Relaxed surfaces of Li5AgIn4Al2Te12 (I-4)

Miller indices refer to the conventional cell with roughly a = 6.4 Å, c = 37.4 Å. A slab's termination, or an adsorbate's site, needn't be the most stable one. Unless it was free, the lattice is the bulk crystal's, which may come from another functional.

A (103) slab (2 Ag, 4 Al, 8 In, 10 Li and 24 Te atoms), relaxed in r2SCAN with the first 18 atoms held:
48
Lattice="6.4626 0 0 -3.2313 20.9947 0 0 0 25.241" pbc="T T F"
Li 3.231 2.291 10.844
Li 0 9.181 10.787
Li 3.231 16.396 10.9
Te 1.659 7.068 11.42
Te 4.899 0.174 11.46
Te -1.646 14.242 11.571
Li 0 4.984 12.245
Ag 3.231 12.043 12.277
Li 0 19.102 12.309
Te 4.872 9.869 12.932
Te 1.707 2.935 13.058
Te 1.694 17.034 13.103
In 0 0.799 13.71
In 3.231 7.71 13.664
In 0 14.884 13.756
Te 4.803 5.503 14.425
Te 1.646 12.727 14.483
Te -1.667 19.593 14.488
Te 1.731 6.062 7.308
Te -1.695 13.002 7.25
Te 1.752 20.178 7.344
Te 1.766 15.746 8.535
Te 1.68 1.604 8.594
In 0.441 4.048 8.594
Te 4.889 8.52 8.552
In 3.643 10.961 8.646
In 0.467 18.159 8.626
Al 3.234 6.638 9.341
In -0.01 13.739 9.328
Al 3.247 20.73 9.386
Te 4.685 4.536 10.15
Te 1.437 11.434 10.207
Te -1.752 18.629 10.192
Al 3.141 3.574 15.194
In -0.109 10.626 15.213
Al 3.149 17.644 15.237
Te 4.696 1.486 15.793
Te 1.48 8.322 15.801
Te -1.768 15.551 15.854
Li 0.386 20.016 16.252
Li 0.268 5.888 16.366
Li 3.58 13.09 16.398
Ag 3.339 9.774 16.957
Li 0.156 2.414 17.364
Te 2.058 4.179 17.428
Li 0.052 16.664 17.42
Te 2.068 18.296 17.465
Te -1.185 11.373 17.643

A (100) slab (4 Ag, 8 Al, 16 In, 20 Li and 48 Te atoms), relaxed in r2SCAN with the first 36 atoms held:
96
Lattice="6.4626 0 0 0 37.2455 0 0 0 27.5077" pbc="T T F"
Ag 0 0 12.138
In 3.231 3.203 12.138
Al 0 6.255 12.138
Li 3.231 9.311 12.138
Li 0 12.346 12.138
In 3.231 15.42 12.138
In 0 18.623 12.138
Li 3.231 21.849 12.138
Li 0 24.899 12.138
In 3.231 27.934 12.138
Al 0 30.991 12.138
Li 3.231 34.02 12.138
Te 1.537 4.809 13.71
Te 4.899 7.718 13.663
Te 4.816 20.248 13.728
Te 1.524 29.527 13.702
Te 4.89 32.437 13.675
Te 1.641 35.62 13.723
Te 4.878 1.625 13.779
Te 1.707 10.904 13.806
Te 4.803 13.814 13.832
Te 1.59 16.998 13.784
Te 1.694 23.431 13.797
Te 4.795 26.341 13.845
In 3.231 0 15.37
Li 0 3.226 15.37
Li 3.231 6.276 15.37
In 0 9.311 15.37
Al 3.231 12.368 15.37
Li 0 15.397 15.37
Ag 3.231 18.623 15.37
In 0 21.826 15.37
Al 3.231 24.877 15.37
Li 0 27.934 15.37
Li 3.231 30.969 15.37
In 0 34.043 15.37
Te 4.998 20.078 7.044
Te 4.997 7.54 7.063
Te 4.907 32.257 7.083
Te 1.51 35.721 7.215
Te 1.687 10.962 7.322
Te 1.713 23.475 7.308
Li 0.14 6.059 8.575
In 6.26 9.369 8.589
Li 0.141 18.573 8.566
In 6.293 21.883 8.599
Li 0.108 30.8 8.557
In 6.2 34.094 8.577
Li 3.664 6.832 9.274
Ag 3.721 19.156 9.264
Li 3.634 31.502 9.304
Al 2.72 11.965 9.383
Al 2.757 24.468 9.37
In 2.654 36.82 9.398
Te 1.588 26.524 10.34
Te 1.471 1.822 10.432
Te 1.551 14.015 10.366
Te 1.422 7.771 10.522
Te 4.776 10.921 10.498
Te 4.937 16.956 10.47
Te 1.516 20.292 10.452
Te 4.811 23.436 10.501
Te 1.405 32.503 10.503
Te 4.99 4.765 10.571
Te 5.008 29.474 10.584
Te 4.823 35.613 10.588
Te 4.686 10.851 16.924
Te 4.871 16.99 16.92
Te 4.704 23.388 16.936
Te 4.883 4.813 17.007
Te 1.826 13.88 17.004
Te 1.81 26.394 16.986
Te 4.917 29.544 17.01
Te 4.757 35.578 17.038
Te 1.715 1.669 17.055
Te 1.76 20.445 17.076
Te 1.68 32.638 17.141
Te 1.644 7.902 17.168
Al 0.475 5.846 18.137
In 0.577 18.197 18.11
Al 0.511 30.588 18.125
Ag 5.973 0.533 18.244
Li 6.06 12.879 18.204
Li 6.03 25.454 18.234
In 3.401 3.261 18.909
In 3.494 15.471 18.93
Li 3.092 24.682 18.932
In 3.434 27.991 18.918
Li 3.091 37.196 18.941
Li 3.123 12.177 18.951
Te 1.519 4.852 20.199
Te 1.544 29.585 20.186
Te 1.721 17.098 20.293
Te 4.787 13.634 20.425
Te 4.697 26.162 20.445
Te 4.696 1.455 20.464

A (103) slab (2 Ag, 4 Al, 8 In, 10 Li and 24 Te atoms), relaxed in r2SCAN with the first 18 atoms held:
48
Lattice="6.4626 0 0 -3.2313 20.9947 0 0 0 25.2368" pbc="T T F"
Te -1.659 11.471 10.838
Te 1.564 4.566 10.901
Te 1.646 18.694 10.896
Al 3.231 9.479 11.534
Al 0 2.564 11.577
In 0 16.519 11.556
Te 4.756 7.458 12.245
Te 1.537 0.556 12.304
Te 1.59 14.317 12.266
Li 0 12.165 12.932
Li 3.231 5.275 12.989
Li 3.231 19.38 13.045
Te 4.899 3.158 13.605
Te 1.659 10.052 13.565
Te -1.646 17.226 13.717
Li 0 7.968 14.39
Ag 3.231 15.027 14.422
Li 3.231 1.091 14.454
Te 1.955 12.951 7.618
Te 5.217 6.022 7.652
Te -1.119 20.05 7.676
Li 3.383 7.851 7.809
Li 0.208 14.868 7.768
Li 6.287 0.246 8.057
Li 0.338 11.24 8.943
Li 3.543 4.317 8.955
Ag -2.748 18.435 9.125
Te -1.666 15.851 9.383
Te 4.914 1.983 9.525
Te 1.646 8.894 9.514
In -0.112 6.697 10.046
In 3.13 13.608 10.001
In -0.089 20.823 10.115
Te -1.658 12.784 15.015
Te 1.634 5.862 15.169
Te 1.604 19.958 15.206
In 0.018 3.607 15.903
In 3.256 10.511 15.854
In 0.013 17.684 15.956
Al 3.703 6.214 16.633
In 0.499 13.27 16.649
Te 4.939 8.447 16.733
Al -2.79 20.293 16.674
Te 1.674 1.533 16.796
Te 1.786 15.692 16.797
Te 4.743 4.329 17.952
Te 1.656 11.224 18.001
Te -1.735 18.418 18.001

A (110) slab (3 Ag, 6 Al, 12 In, 15 Li and 36 Te atoms), relaxed in r2SCAN with the first 24 atoms held:
72
Lattice="9.1395 0 0 -4.5697 18.6228 0 0 0 25.9651" pbc="T T F"
Ag 0 0 11.809
In 4.57 0 11.809
Te 2.281 1.625 11.77
Te 6.858 1.625 11.849
Al 0 6.255 11.809
Li 4.57 6.276 11.809
Te 2.184 7.718 11.837
Te 6.956 7.718 11.781
Li 0 12.346 11.809
Al 4.57 12.368 11.809
Te -2.371 13.814 11.834
Te 2.371 13.814 11.785
Te -0.025 4.809 14.008
Te 4.542 10.904 13.993
In 2.285 3.203 14.094
Li 6.855 3.226 14.094
In -2.285 9.311 14.094
Li 2.285 9.311 14.094
Li -2.285 15.397 14.094
In 2.285 15.42 14.094
Te -0.04 16.998 14.098
Te 4.609 16.998 14.091
Te 4.595 4.809 14.18
Te 0.028 10.904 14.195
Te 2.243 1.76 6.88
Te 6.741 7.805 6.925
Te 2.177 13.877 6.906
Te 6.823 1.714 7.19
Te 2.427 7.839 7.172
Te -2.156 13.917 7.161
Li -0.078 6.55 7.606
Li 4.489 12.597 7.57
In 0.098 0.482 7.831
Al 4.688 6.748 7.806
Al 0.113 12.834 7.779
Ag 4.398 0.484 7.89
Li 2.281 3.065 9.325
Li 6.823 9.152 9.338
Li 2.27 15.22 9.314
Te -0.103 10.863 9.44
In 6.829 3.235 9.534
Te 4.473 4.783 9.472
In 2.262 9.339 9.534
In -2.3 15.429 9.519
Te 4.467 16.942 9.539
Te 0.063 16.95 9.557
Te 0.052 4.753 9.657
Te 4.617 10.856 9.668
Te 6.695 1.51 16.294
Te 2.313 7.688 16.336
In 9.082 0.026 16.374
Te 2.307 1.536 16.354
Al 4.533 6.265 16.378
Te 6.753 7.678 16.373
Al 0.004 12.386 16.382
Te -2.196 13.845 16.363
Te 2.227 13.799 16.382
Li -0.02 6.146 16.54
Li 4.61 12.284 16.528
Ag -0.091 18.265 16.637
In 6.958 3.64 18.049
In 2.478 9.825 18.093
In -2.001 16.031 18.068
Li 2.177 3.443 18.291
Li 6.762 9.584 18.323
Li 2.278 15.74 18.307
Te 4.548 4.909 18.606
Te 0.024 11.023 18.608
Te 4.679 17.145 18.722
Te -0.013 4.844 18.987
Te 4.626 11.065 19.026
Te 0.142 17.18 19.165

A (105) slab (3 Ag, 6 Al, 12 In, 15 Li and 36 Te atoms), relaxed in r2SCAN with the first 28 atoms held:
72
Lattice="6.4626 0 0 -3.2313 24.6544 0 0 0 28.73" pbc="T T F"
Te -1.572 23.494 11.449
Li 3.231 21.275 11.767
Te -1.524 19.093 12.082
In 3.231 16.865 12.219
Te -1.667 14.543 12.464
Al 3.231 12.439 12.656
Te 4.768 10.316 12.896
Li 3.231 8.033 13.112
Te 4.816 5.782 13.265
Ag 3.231 3.479 13.439
Te 4.872 1.213 13.572
In 0 23.597 13.781
Te 1.572 21.274 14.008
Al 0 19.174 14.222
Te 1.524 17.044 14.444
Li 0 14.748 14.66
Te 1.667 12.545 14.767
Li 0 10.338 15.111
Te 1.694 8.142 15.403
In 0 5.898 15.538
Te 1.646 3.631 15.744
In 0 1.362 15.88
Te -1.641 23.71 16.059
Li 3.231 21.462 16.207
Te -1.572 19.259 16.331
Li 3.231 17.04 16.648
Te -1.524 14.858 16.963
In 3.231 12.63 17.1
Te -1.52 23.363 7.201
Te -1.68 18.722 7.374
Te -1.534 14.555 7.704
In 3.631 21.137 8.03
Te 5.138 10.007 8.096
Al 3.689 16.579 8.357
Li 3.616 12.225 8.519
Te 4.9 5.43 8.65
Te 4.837 0.877 8.907
Ag 3.719 7.939 9.103
Al -0.017 23.512 9.311
In 3.586 3.225 9.623
Li -0.043 18.942 9.674
Te 1.421 21.277 9.658
Te 1.637 16.777 9.902
Li -0.097 14.459 10.092
In -0.119 10.192 10.529
Te 1.702 12.382 10.525
Te 1.639 7.958 10.894
In -0.006 5.749 10.979
Li -0.086 0.949 11.227
Te 1.419 3.285 11.285
Te 4.765 10.304 17.314
Al 3.141 8.213 17.646
Te 4.766 6.089 17.761
Te 4.748 1.507 18.123
Li 3.13 3.909 18.14
Te 1.533 21.681 18.357
Ag -0.202 23.935 18.484
In 0.064 19.242 18.633
Te 1.63 16.975 18.865
Li 0.303 10.209 19.178
Al -0.094 14.933 19.182
Te 1.448 12.776 19.294
Li 0.393 6.171 19.599
In 0.443 1.783 19.831
Te 2.01 8.299 19.916
In -2.786 21.794 20.055
Te 1.764 3.952 20.548
Li 3.632 17.181 20.741
Te -1.613 24.118 20.902
Te -1.452 19.591 20.983
Li 3.295 13.519 21.061
Te -1.188 15.176 21.478

A (106) slab (5 Ag, 10 Al, 20 In, 25 Li and 60 Te atoms), relaxed in r2SCAN with the first 24 atoms held:
120
Lattice="6.4626 0 0 0 53.7659 0 0 0 23.6589" pbc="T T F"
Te 4.89 21.362 11.677
Te 4.899 39.37 11.749
Ag 3.231 1.249 11.842
In 3.231 14.69 11.842
Li 3.231 19.123 11.792
Li 3.231 23.567 11.754
Te 4.821 25.819 11.81
In 3.231 28.132 11.842
Li 3.231 41.573 11.842
Te 4.756 43.879 11.835
Al 3.231 46.021 11.808
Te 4.803 48.131 11.786
In 3.231 50.465 11.77
Te 4.872 52.746 11.768
Te 4.816 3.558 11.877
Li 3.231 5.814 11.93
Te 4.768 8.107 11.922
Al 3.231 10.242 11.876
Te 4.795 12.356 11.875
Te 4.938 16.922 11.907
Te 4.878 30.404 11.912
In 3.231 32.681 11.913
Li 3.231 37.14 11.891
Te 4.925 34.927 11.982
Te 5.053 30.507 6.898
Te 4.933 48.58 7.042
Te 5.132 8.195 7.127
Te 4.946 12.771 7.123
Te 5.043 25.98 7.051
Te 5.102 43.97 7.077
Te 4.758 52.752 7.109
Te 4.797 16.936 7.163
Te 4.914 35.007 7.218
Te 4.882 3.568 7.261
Te 5.059 21.484 7.357
Te 5.07 39.514 7.444
Li 3.631 10.395 7.717
Li 3.549 23.846 7.654
Li 3.667 28.233 7.653
Li 3.655 46.195 7.653
Li 3.557 41.885 7.75
Ag 3.732 6.031 7.936
In 3.728 32.568 7.929
Al 3.676 50.521 7.895
Al 3.69 14.72 7.958
In 3.591 1.281 8.094
In 3.625 19.253 8.064
In 3.666 37.262 8.141
In 6.384 25.955 9.397
Ag 6.169 30.356 9.421
Li 6.373 48.234 9.405
Te 1.626 50.542 9.444
Li 6.382 52.691 9.426
In 6.377 8.194 9.542
Li 6.371 12.482 9.506
Te 1.644 14.786 9.506
Li 6.396 16.938 9.53
Te 1.604 28.226 9.545
In 6.369 43.942 9.463
In 0 3.718 9.582
Al 0.019 21.548 9.57
Te 1.578 23.615 9.561
Te 1.573 32.649 9.632
Li 6.439 34.911 9.617
Al 0.043 39.534 9.645
Te 1.396 1.243 9.712
Te 1.646 5.924 9.719
Te 1.719 10.369 9.732
Te 1.42 19.276 9.685
Te 1.578 41.611 9.663
Te 1.715 46.116 9.662
Te 1.455 37.263 9.758
Te 1.515 23.615 13.919
Te 1.597 45.972 13.884
Te 1.603 10.193 13.956
Te 1.626 18.889 13.992
In 0.057 21.161 13.997
Te 1.656 1.122 14.149
In 0.028 3.347 14.135
Te 1.542 14.695 14.079
Te 1.529 28.073 14.11
Te 1.596 36.866 14.083
In 0.027 39.132 14.075
Te 1.597 41.52 14.083
Li 6.396 43.761 14.099
Te 1.608 50.384 14.054
Te 1.59 5.746 14.163
Li 6.404 7.988 14.194
Li 6.343 12.478 14.246
Al 6.404 16.807 14.159
Ag 6.218 25.848 14.243
Te 1.542 32.677 14.16
Al 6.381 34.778 14.237
Li 6.314 48.247 14.18
In 6.352 52.631 14.225
Li 6.387 30.438 14.324
In 3.658 23.561 15.623
Al 3.635 41.444 15.607
Al 3.633 5.655 15.68
In 3.676 45.995 15.683
In 3.685 10.216 15.758
In 3.684 28.186 15.828
Ag 3.799 50.35 15.767
Li 3.661 14.596 15.935
Li 3.578 18.84 15.924
Li 3.634 32.597 16.017
Li 3.548 36.817 16.013
Li 3.549 1.042 16.113
Te 4.968 21.261 16.337
Te 4.852 3.542 16.438
Te 5.213 16.778 16.385
Te 4.834 39.318 16.353
Te 5.195 34.763 16.465
Te 4.797 43.538 16.479
Te 4.789 7.756 16.555
Te 5.034 48.064 16.645
Te 5.054 52.642 16.603
Te 5.026 12.298 16.681
Te 4.85 25.785 16.698
Te 5.005 30.299 16.715
